Relaxed crystal structures

LiReO4 (I41/a), relaxed in r2SCAN:
{"group": "I4_1/a", "origin": 2, "cell": {"a": 5.54, "c": 10.058}, "sites": [["Li", "4b", 0, 0.25, 0.625], ["Re", "4a", 0, 0.25, 0.125], ["O", "16f", 0.0877, 0.0125, 0.226]]}

LiReO4 (Fd-3m), relaxed in r2SCAN:
{"group": "Fd-3m", "origin": 2, "cell": {"a": 8.672}, "sites": [["Li", "8a", 0.125, 0.125, 0.125], ["Re", "8b", 0.375, 0.375, 0.375], ["O", "32e", 0.2599, 0.2599, 0.2599]]}

Li2TlDyO4 (I-4m2), relaxed in r2SCAN:
{"group": "I-4m2", "cell": {"a": 4.52, "c": 9.376}, "sites": [["Li", "2b", 0, 0, 0.5], ["Li", "2d", 0, 0.5, 0.75], ["Dy", "2a", 0, 0, 0], ["Tl", "2c", 0, 0.5, 0.25], ["O", "4e", 0, 0, 0.2443], ["O", "4f", 0, 0.5, 0.0049]]}

LiDySiO4 (Pnma), relaxed in r2SCAN:
{"group": "Pnma", "cell": {"a": 10.769, "b": 6.328, "c": 4.9}, "sites": [["Li", "4a", 0, 0, 0], ["Dy", "4c", 0.2783, 0.25, 0.9654], ["Si", "4c", 0.0853, 0.25, 0.4054], ["O", "4c", 0.0933, 0.25, 0.7329], ["O", "4c", 0.4472, 0.25, 0.2254], ["O", "8d", 0.1598, 0.0485, 0.2645]]}

LiTmO2 (Pnma), relaxed in r2SCAN:
{"group": "Pnma", "cell": {"a": 10.913, "b": 3.296, "c": 5.216}, "sites": [["Li", "4c", 0.9309, 0.25, 0.4039], ["Tm", "4c", 0.14, 0.25, 0.0472], ["O", "4c", 0.9741, 0.25, 0.7605], ["O", "4c", 0.7913, 0.25, 0.1863]]}

LiTmO2 (P21/c), relaxed in r2SCAN:
{"group": "P2_1/c", "cell": {"a": 5.986, "b": 6.101, "c": 6.043, "beta": 118.36}, "sites": [["Li", "4e", 0.2218, 0.1483, 0.4549], ["Tm", "4e", 0.261, 0.6286, 0.5141], ["O", "4e", 0.0412, 0.6119, 0.735], ["O", "4e", 0.4978, 0.1599, 0.1752]]}
